Relaxed surfaces of Sc4Sn3 (I-43d)

Miller indices refer to the conventional cell with roughly a = 8.7 Å. A slab's termination, or an adsorbate's site, needn't be the most stable one. Unless it was free, the lattice is the bulk crystal's, which may come from another functional.

A (100) slab (48 Sc and 36 Sn atoms), relaxed in r2SCAN+rVV10 with the first 32 atoms held:
84
Lattice="8.7168 0 0 0 17.4335 0 0 0 27.9751" pbc="T T F"
Sc 4.998 3.719 11.808
Sc 8.077 4.998 11.808
Sc 4.998 12.435 11.808
Sc 8.077 13.715 11.808
Sn 2.179 4.358 12.258
Sn 2.179 13.075 12.258
Sc 1.54 1.54 12.708
Sc 2.819 7.177 12.708
Sc 1.54 10.256 12.708
Sc 2.819 15.894 12.708
Sn 4.358 1.09 13.348
Sn 0 7.627 13.348
Sn 4.358 9.806 13.348
Sn 0 16.344 13.348
Sc 7.177 1.54 13.988
Sc 5.898 7.177 13.988
Sc 7.177 10.256 13.988
Sc 5.898 15.894 13.988
Sn 6.538 4.358 14.437
Sn 6.538 13.075 14.437
Sc 3.719 3.719 14.887
Sc 0.64 4.998 14.887
Sc 3.719 12.435 14.887
Sc 0.64 13.715 14.887
Sn 1.09 2.179 15.527
Sn 3.269 6.538 15.527
Sn 1.09 10.896 15.527
Sn 3.269 15.254 15.527
Sc 3.719 0.64 16.167
Sc 0.64 8.077 16.167
Sc 3.719 9.356 16.167
Sc 0.64 16.794 16.167
Sc 3.82 9.654 7.688
Sc 0.536 16.499 7.686
Sn 6.638 0.047 7.826
Sn 6.433 8.671 7.827
Sc 7.041 2.785 8.538
Sc 6.034 5.931 8.538
Sc 6.989 11.393 8.52
Sc 6.087 14.758 8.521
Sn 4.264 12.302 8.693
Sn 0.095 13.849 8.691
Sn 4.293 3.475 8.83
Sn 0.065 5.242 8.83
Sc 1.567 2.837 9.715
Sc 2.792 5.88 9.715
Sc 1.579 11.553 9.745
Sc 2.779 14.599 9.745
Sn 2.261 8.746 9.978
Sn 2.096 17.405 9.977
Sc 4.889 0.681 10.272
Sc 8.185 8.035 10.273
Sc 5.071 9.303 10.562
Sc 8.003 16.848 10.562
Sn 7.604 2.185 11.23
Sn 5.471 6.531 11.23
Sn 7.657 10.847 11.203
Sn 5.417 15.303 11.204
Sn 6.536 8.72 16.575
Sn 6.539 17.432 16.574
Sc 7.139 2.757 17.025
Sc 5.928 5.96 17.022
Sc 7.149 11.476 17.027
Sc 5.936 14.677 17.029
Sn 4.321 3.419 17.839
Sn 0.026 5.295 17.839
Sn 4.333 12.144 17.838
Sn 0.038 14.015 17.838
Sc 1.467 2.717 18.391
Sc 2.876 5.997 18.385
Sc 1.485 11.439 18.387
Sc 2.889 14.72 18.393
Sn 2.18 0.001 18.794
Sn 2.18 8.719 18.804
Sc 5.039 0.881 19.178
Sc 8.03 7.829 19.178
Sc 5.046 9.61 19.178
Sc 8.038 16.553 19.18
Sc 6.529 4.362 19.693
Sc 6.548 13.075 19.697
Sn 7.738 1.86 19.901
Sn 5.319 6.865 19.89
Sn 7.758 10.572 19.892
Sn 5.338 15.576 19.902

A (321) slab (40 Sc and 30 Sn atoms), relaxed in r2SCAN+rVV10 with the first 29 atoms held:
70
Lattice="7.5489 0 0 -2.5163 18.8304 0 0 0 27.9159" pbc="T T F"
Sn 0.629 13.955 11.578
Sc 4.663 5.936 11.767
Sc 3.405 15.351 11.767
Sc 0.889 7.712 12.109
Sn 4.404 2.858 12.16
Sc 3.405 9.89 12.312
Sn 1.887 17.653 12.742
Sn 0.629 1.849 13.325
Sc 2.147 4.35 13.274
Sc -0.369 15.943 13.477
Sn -0.629 5.716 13.616
Sn 0.629 10.424 13.616
Sc -1.408 12.778 13.616
Sc 2.366 12.778 13.616
Sn 3.145 7.23 13.907
Sc 5.921 8.626 14.097
Sc 4.663 18.041 14.097
Sc 3.405 0.987 14.439
Sn 4.404 14.963 14.49
Sc 5.921 3.165 14.642
Sn 4.404 10.928 15.072
Sc 2.147 16.455 15.604
Sn 0.629 13.955 15.654
Sc 2.147 9.218 15.807
Sn 3.145 3.699 15.946
Sc 1.108 6.053 15.946
Sc 4.882 6.053 15.946
Sn -0.629 17.822 15.946
Sn 5.662 0.504 16.237
Sc 5.974 2.455 7.989
Sn 3.233 15.188 8.603
Sc 4.369 17.809 8.709
Sn 5.448 5.19 8.777
Sn 4.222 0.398 8.859
Sc -0.15 7.316 9.138
Sn 0.735 1.675 9.196
Sc 3.608 7.507 9.193
Sc 3.275 3.295 9.546
Sn 1.741 9.647 9.61
Sc 2.306 12.667 9.603
Sc -1.75 14.427 9.852
Sc 1.045 16.604 9.999
Sn 1.84 5.593 10.405
Sc -0.394 3.85 11.015
Sn 5.638 8.571 11.01
Sc -0.402 11.014 11.001
Sn -1.827 17.075 11.181
Sc 2.367 0.626 11.313
Sc 6.136 0.675 11.262
Sn 4.479 12.405 11.335
Sc -0.331 11.278 16.398
Sc 0.856 1.924 16.461
Sn -0.743 8.263 16.801
Sc 3.452 13.135 16.797
Sc -1.607 15.249 16.975
Sn 6.852 4.316 17.449
Sc 4.53 9.748 17.896
Sc 4.698 2.518 18.001
Sn 3.114 7.104 18.069
Sn 3.082 15.845 18.303
Sc 1.121 18.079 18.261
Sn 1.997 11.222 18.379
Sc 5.12 18.099 18.387
Sc 1.945 4.411 18.58
Sn 5.773 12.361 18.616
Sc 0.78 13.918 18.715
Sc 0.992 8.702 18.913
Sn 2.15 1.561 19.151
Sn -0.578 16.282 19.739
Sc 4.851 14.555 20.018

A (310) slab (32 Sc and 24 Sn atoms), relaxed in r2SCAN+rVV10 with the first 24 atoms held:
56
Lattice="8.7168 0 0 -4.3584 13.7824 0 0 0 25.1768" pbc="T T F"
Sn 3.269 8.959 10.491
Sc -1.54 4.944 10.776
Sn 2.179 1.723 11.525
Sn 4.358 5.168 11.525
Sc 0.64 10.217 11.585
Sc 8.077 0.974 11.749
Sc 5.898 7.865 11.749
Sn 1.09 13.093 11.869
Sc 1.54 4.539 11.989
Sc 3.719 11.43 11.989
Sc 4.998 2.187 12.154
Sn 0 7.236 12.214
Sn -2.179 10.681 12.214
Sc 2.819 7.46 12.963
Sn -1.09 3.446 13.248
Sc -1.54 13.213 13.532
Sc 4.998 4.704 14.341
Sn 2.179 9.992 14.281
Sn 4.358 13.438 14.281
Sc 1.54 2.352 14.506
Sc -0.64 9.243 14.506
Sn 5.448 7.58 14.626
Sc -0.64 5.918 14.746
Sc 1.54 12.809 14.746
Sc -1.286 4.695 7.689
Sn 3.341 0.767 7.83
Sc 2.662 10.504 8.266
Sn -2.25 7.17 8.63
Sn -0.076 10.76 8.663
Sc 0.784 1.84 8.836
Sn 1.32 4.87 8.809
Sc 1.467 13.465 9.009
Sc 3.749 6.54 9.149
Sn 4.351 12.668 9.171
Sn 6.641 2.463 9.328
Sc 3.766 3.172 9.317
Sc -2.8 9.991 9.336
Sc 0.495 7.729 9.386
Sc -1.581 12.963 10.177
Sn 4.399 1.709 14.894
Sc 4.911 10.433 14.878
Sn 2.2 5.178 15.038
Sc 7.112 2.102 16.061
Sn -1.399 11.447 16.244
Sc 3.106 7.714 16.351
Sc 3.681 3.565 17.079
Sn 6.248 4.934 17.08
Sn 0.382 7.768 17.129
Sc 3.579 0.239 17.18
Sc -2.317 8.483 17.228
Sc 1.311 10.622 17.207
Sc -4.039 12.906 17.151
Sn 1.18 2.015 17.55
Sc 0.415 4.844 17.492
Sn 1.937 13.512 17.713
Sn 4.076 10.041 17.807

A (210) slab (48 Sc and 36 Sn atoms), relaxed in r2SCAN+rVV10:
84
Lattice="8.7168 0 0 0 19.4913 0 0 0 26.362" pbc="T T F"
Sc 0.536 1.168 7.845
Sc 7.092 17.333 7.892
Sn 6.289 0.911 8.036
Sn 1.119 4.017 8.086
Sc 3.64 2.356 8.249
Sn 7.601 14.161 8.19
Sc 3.853 18.681 8.219
Sn 6.279 6.291 8.252
Sc 2.557 9.599 8.347
Sn 1.136 17.654 8.609
Sc 3.588 5.594 8.691
Sn 8.518 9.892 8.672
Sc 0.302 6.782 8.979
Sc 5.796 8.967 9.298
Sc 1.338 12.515 9.316
Sc 7.027 3.679 9.487
Sn 4.236 11.669 9.453
Sc 5.041 14.627 9.543
Sn 2.192 0.566 10.215
Sc 7.033 11.965 10.343
Sn 2.228 15.052 10.266
Sn 5.506 17.445 10.289
Sn 3.091 7.775 10.369
Sc 8.113 15.9 10.43
Sc 8.034 19.236 10.489
Sn 4.313 3.805 10.776
Sc 4.999 0.861 10.917
Sc 1.373 3.262 11.034
Sc 5.845 6.459 11.384
Sc 0.457 8.937 11.5
Sn 8.662 5.837 11.687
Sc 2.81 17.431 11.744
Sc 3.6 10.08 12.073
Sn 1.016 11.739 12.144
Sn 7.562 2.019 12.156
Sn 6.386 9.265 12.242
Sc 3.724 13.341 12.315
Sn 6.505 14.137 12.263
Sc 2.764 5.89 12.582
Sn 0.03 17.604 12.792
Sc 0.66 14.521 12.921
Sc 5.915 16.843 13.131
Sc 1.557 0.699 13.231
Sc 5.018 3.021 13.441
Sn 4.388 19.429 13.57
Sc 7.122 11.652 13.781
Sc 8.082 4.201 14.047
Sn 2.147 3.405 14.099
Sn 2.028 8.277 14.12
Sn 5.374 5.803 14.218
Sn 3.204 15.524 14.206
Sc 7.958 7.462 14.289
Sc 7.169 0.111 14.618
Sn 4.303 11.705 14.675
Sc 4.816 8.605 14.862
Sc 1.487 11.084 14.978
Sc 5.731 14.28 15.328
Sc 0.641 16.681 15.445
Sn 8.672 13.737 15.586
Sc 3.755 1.642 15.932
Sc 3.675 17.798 15.873
Sc 2.674 5.577 16.019
Sn 7.449 9.768 15.993
Sn 1.148 0.097 16.073
Sn 6.586 2.49 16.096
Sn 6.551 16.976 16.147
Sc 0.683 2.915 16.819
Sn 8.595 5.873 16.909
Sc 2.668 13.864 16.875
Sc 5.696 5.027 17.046
Sc 1.438 8.575 17.064
Sc 4.661 10.76 17.383
Sn 4.159 7.65 17.69
Sc 7.946 11.948 17.671
Sn 5.494 19.38 17.753
Sc 6.916 7.943 18.015
Sn 1.921 11.251 18.11
Sc 7.998 15.186 18.113
Sc 8.211 18.352 18.143
Sn 3.243 3.382 18.172
Sn 5.477 13.526 18.276
Sn 1.93 16.631 18.326
Sc 2.733 0.209 18.47
Sc 4.895 16.375 18.517

A (310) slab (32 Sc and 24 Sn atoms), relaxed in r2SCAN+rVV10 with the first 25 atoms held:
56
Lattice="8.7168 0 0 -4.3584 13.7824 0 0 0 25.6414" pbc="T T F"
Sn -2.179 7.236 11.24
Sn 0 10.681 11.24
Sc 0.64 1.947 11.3
Sc 3.719 6.487 11.465
Sc 1.54 13.378 11.465
Sn 1.09 4.824 11.585
Sc 3.719 3.161 11.705
Sc -2.819 10.052 11.705
Sn 6.538 2.412 11.929
Sc 0.64 7.7 11.869
Sn 4.358 12.749 11.929
Sc -1.54 12.973 12.678
Sn 3.269 8.959 12.963
Sc -1.54 4.944 13.248
Sn 2.179 1.723 13.997
Sn 4.358 5.168 13.997
Sc 0.64 10.217 14.057
Sc 8.077 0.974 14.221
Sc 5.898 7.865 14.221
Sn 1.09 13.093 14.341
Sc 1.54 4.539 14.461
Sc 3.719 11.43 14.461
Sc 4.998 2.187 14.626
Sn 0 7.236 14.686
Sn -2.179 10.681 14.686
Sn -1.06 6.285 7.552
Sc 2.666 2.24 7.974
Sn -0.07 2.506 8.388
Sn 2.071 12.762 8.415
Sc 5.059 7.458 8.586
Sc 1.44 5.182 8.722
Sn -3.106 10.433 8.68
Sn 4.355 4.433 8.882
Sc -0.625 12.076 8.868
Sc 5.892 1.733 9.041
Sc -0.641 8.704 9.04
Sc -3.897 13.266 9.101
Sn 2.181 7.91 9.161
Sc 7.121 4.681 9.912
Sn 3.209 0.703 10.231
Sc 2.843 10.501 10.201
Sn 7.587 3.435 15.702
Sc 2.82 7.427 15.706
Sc -1.533 13.214 16.008
Sc 4.825 4.635 16.83
Sc -0.695 9.207 16.818
Sn 2.087 10.001 16.826
Sc 1.609 2.37 16.882
Sc -0.602 5.845 17.067
Sc 1.65 12.78 17.077
Sn -4.254 13.468 17.052
Sc 4.913 10.389 17.211
Sn 5.617 7.517 17.291
Sn 2.09 5.137 17.511
Sn 4.351 1.517 17.569
Sc 7.098 1.884 17.944

A (431) slab (48 Sc and 36 Sn atoms), relaxed in r2SCAN+rVV10 with the first 34 atoms held:
84
Lattice="7.5489 0 0 2.5163 25.6615 0 0 0 27.2662" pbc="T T F"
Sn 5.662 7.402 11.547
Sc 7.18 9.897 11.724
Sc 4.663 4.704 12.077
Sn 4.404 1.604 12.188
Sn 4.404 11.227 12.188
Sn 6.92 23.194 12.402
Sc 0.889 6.442 12.578
Sn 8.178 12.707 12.616
Sn 5.662 15.915 12.616
Sc 3.624 18.259 12.829
Sc 7.399 18.259 12.829
Sc 3.405 14.08 12.931
Sc 3.405 8.593 12.978
Sc 4.663 21.424 12.978
Sn 0.629 0.493 13.257
Sc 2.147 2.988 13.433
Sc 9.696 23.457 13.786
Sn 6.92 4.318 13.898
Sn 9.436 20.356 13.898
Sn 1.887 16.285 14.112
Sn 3.145 5.799 14.325
Sn 8.178 9.006 14.325
Sc 5.921 25.195 14.288
Sc 2.366 11.35 14.539
Sc 6.141 11.35 14.539
Sc 5.921 7.172 14.641
Sc 5.921 1.684 14.688
Sc 7.18 14.515 14.688
Sn 5.662 19.246 14.966
Sc 7.18 21.741 15.143
Sc 4.663 16.548 15.496
Sn 4.404 13.448 15.607
Sn 4.404 23.071 15.607
Sn 4.404 9.376 15.821
Sc 5.99 1.608 7.998
Sn 8.3 21.269 8.009
Sc 9.488 23.831 8.383
Sn 6.768 25.133 8.671
Sc 7.376 18.79 8.829
Sn 5.461 4.252 9.036
Sn 0.76 0.751 9.14
Sc 3.244 20.271 9.194
Sc 3.3 2.296 9.624
Sc 7.413 6.333 9.57
Sc 6.08 22.425 9.584
Sc 3.614 6.516 9.666
Sn 3.204 14.248 9.779
Sc 4.585 16.726 10.089
Sn 1.747 8.612 10.243
Sc 2.263 11.642 10.473
Sn 1.937 18.05 10.484
Sn 1.848 4.495 10.702
Sn 5.588 19.611 10.82
Sn 3.213 22.774 10.783
Sc 5.785 13.4 10.934
Sc 4.893 25.135 11.139
Sc 8.662 25.184 11.105
Sc 7.155 2.708 11.156
Sc 8.485 15.431 11.261
Sc 8.467 21.013 11.251
Sn 3.157 2.206 15.988
Sc 8.488 18.334 16.021
Sn 8.22 24.501 16.133
Sc 1.075 4.314 16.239
Sc 2.192 7.62 16.26
Sc 0.883 0.303 16.375
Sc 5.104 4.432 16.362
Sc 3.426 20.412 16.406
Sn 8.174 12.199 16.745
Sc 2.059 14.819 16.784
Sc 7.013 9.472 17.004
Sn 7.201 6.59 17.315
Sn 7.062 16.281 17.422
Sn 6.84 2.44 17.58
Sc 6.083 13.732 17.776
Sn 3.228 17.402 17.798
Sn 8.099 20.847 17.77
Sc 6.177 23.093 17.927
Sc 4.553 0.778 17.958
Sc 5.81 18.916 18.021
Sc 2.565 23.101 18.036
Sn 4.52 25.216 18.941
Sn 4.463 21.205 19.249
Sc 2.332 19.472 19.397

A (510) slab (48 Sc and 36 Sn atoms), relaxed in r2SCAN+rVV10 with the first 32 atoms held:
84
Lattice="8.7168 0 0 -4.3584 22.2235 0 0 0 24.9529" pbc="T T F"
Sc 3.719 21.016 10.665
Sc -2.819 17.448 10.869
Sn 4.358 14.744 10.981
Sn -2.179 20.3 10.981
Sn 7.627 4.701 11.194
Sn 2.179 11.325 11.408
Sn 0 16.881 11.408
Sc 1.54 14.178 11.52
Sc -0.64 10.61 11.724
Sc 2.819 0.753 11.975
Sn 5.448 8.975 12.049
Sc 4.998 11.864 11.975
Sc 4.998 6.085 12.123
Sc 2.819 17.197 12.123
Sc -0.64 7.34 12.374
Sc 1.54 3.772 12.578
Sn 0 1.068 12.69
Sn 2.179 6.624 12.69
Sn -1.09 13.249 12.904
Sn 4.358 3.205 13.118
Sn 2.179 19.873 13.118
Sc 5.898 0.502 13.229
Sc -0.64 19.157 13.433
Sc 2.819 9.3 13.684
Sc -3.719 20.412 13.684
Sc 7.177 3.521 13.833
Sc 4.998 14.633 13.833
Sn -3.269 17.522 13.759
Sc -0.64 15.887 14.084
Sc 1.54 12.319 14.288
Sn 0 9.616 14.4
Sn 2.179 15.172 14.4
Sn -0.546 19.467 7.553
Sn 6.099 1.635 7.76
Sn 0.072 0.066 7.918
Sn 3.338 9.901 7.88
Sn -2.185 16.827 7.885
Sc 1.945 20.781 7.917
Sc -3.365 19.551 8.158
Sn 1.356 14.132 8.464
Sc 3.872 15.914 8.452
Sc 0.639 16.919 8.597
Sc 3.036 0.017 8.653
Sc 7.025 5.807 8.707
Sc 0.746 11.163 8.74
Sc 3.77 12.493 9.037
Sn 4.323 6.288 9.168
Sc 5.849 8.973 9.169
Sn -2.119 11.768 9.28
Sn 0.005 8.154 9.399
Sn 3.031 18.443 9.437
Sn 2.245 2.722 9.682
Sc 1.576 5.555 9.891
Sc -1.474 14.507 9.922
Sc 8.185 2.126 10.021
Sc 4.985 3.373 10.152
Sn 5.512 0.352 10.331
Sc 2.766 8.615 10.404
Sc 0.55 19.717 10.51
Sn -1.126 21.803 14.595
Sn 4.445 11.752 14.787
Sn 6.591 6.158 14.924
Sc 5.875 8.969 15.007
Sc 3.731 5.506 15.073
Sc 0.717 6.706 15.306
Sc 2.821 17.838 15.42
Sc 0.496 0.898 15.564
Sc -1.47 12.127 15.641
Sc 3.78 2.137 15.657
Sn 1.33 3.807 15.778
Sc 1.599 20.895 15.9
Sn 6.487 1.554 16.246
Sn 0.092 18.269 16.408
Sn 3.142 8.048 16.479
Sc -2.728 17.541 16.522
Sn -2.213 14.743 16.617
Sc 3.705 14.051 16.697
Sn 4.328 20.135 16.683
Sc 7.419 4.144 16.86
Sc 0.605 15.299 16.962
Sc -1.639 20.54 17.005
Sc 0.707 9.704 17.063
Sc 3.759 10.69 17.24
Sn 1.308 12.46 17.376

A (510) slab (48 Sc and 36 Sn atoms), relaxed in r2SCAN+rVV10 with the first 32 atoms held:
84
Lattice="8.7168 0 0 -4.3584 22.2235 0 0 0 24.9433" pbc="T T F"
Sc 1.54 14.029 10.544
Sn 0 11.325 10.655
Sn 2.179 16.881 10.655
Sn 3.269 1.282 10.869
Sn 6.538 7.906 11.083
Sn 4.358 13.462 11.083
Sc 5.898 10.759 11.194
Sc 3.719 7.191 11.398
Sc 0.64 8.445 11.649
Sc 2.819 19.557 11.649
Sn 1.09 5.556 11.724
Sc 0.64 2.666 11.798
Sc -1.54 13.778 11.798
Sc 3.719 3.921 12.049
Sc 5.898 0.353 12.253
Sn 6.538 3.205 12.365
Sn 0 19.873 12.365
Sn 3.269 9.83 12.578
Sn -2.179 16.454 12.792
Sn 4.358 22.01 12.792
Sc -2.819 19.306 12.904
Sc 3.719 15.738 13.108
Sc 7.177 5.881 13.359
Sn 1.09 14.103 13.433
Sc 0.64 16.993 13.359
Sc 2.819 0.102 13.508
Sc 0.64 11.214 13.508
Sc 3.719 12.468 13.759
Sc 5.898 8.9 13.963
Sn 4.358 6.197 14.074
Sn -2.179 11.753 14.074
Sn 3.269 18.377 14.288
Sn -1.041 6.482 7.537
Sn 2.167 13.281 7.629
Sn 0.172 18.685 7.753
Sc 1.151 15.972 7.914
Sn 5.688 10.684 8.137
Sc -0.541 12.515 8.156
Sc 4.921 13.416 8.314
Sc 5.084 7.765 8.412
Sc 2.663 2.559 8.471
Sc 2.883 18.989 8.542
Sc -0.609 9.065 8.729
Sn -0.07 2.876 8.831
Sc 1.46 5.579 8.841
Sn 2.218 8.339 8.936
Sn -1.413 15.108 8.977
Sn 4.368 4.828 9.093
Sn 2.167 21.625 9.395
Sc 5.91 2.19 9.578
Sc 2.848 11.052 9.629
Sc -0.567 20.837 9.656
Sn -3.185 19.288 9.81
Sc -3.815 22.196 9.943
Sc 7.132 5.214 10.092
Sc 4.961 16.409 10.2
Sc -0.679 17.617 10.324
Sn 2.129 2.737 14.545
Sn 0.067 8.332 14.456
Sc 1.566 5.596 14.63
Sc 7.992 2.035 14.84
Sc 4.929 3.236 14.954
Sc -1.536 14.432 15.055
Sc 0.541 19.669 15.226
Sn 5.515 0.352 15.354
Sc 2.846 8.611 15.509
Sc 3.796 21.043 15.506
Sc -2.752 17.427 15.582
Sn -2.193 20.22 15.765
Sn 4.457 14.811 16.077
Sn 7.287 4.56 16.181
Sc 1.642 14.101 16.191
Sn 2.142 11.32 16.27
Sc -0.638 10.561 16.354
Sn -0.015 16.673 16.362
Sc 2.87 0.63 16.628
Sc 4.956 11.823 16.628
Sc 2.727 17.093 16.681
Sc 4.93 6.261 16.839
Sc -0.515 7.147 16.956
Sn 5.71 9.02 17.056
Sc 1.127 3.691 17.266
Sn 0.168 0.982 17.406
Sn 2.179 6.38 17.534
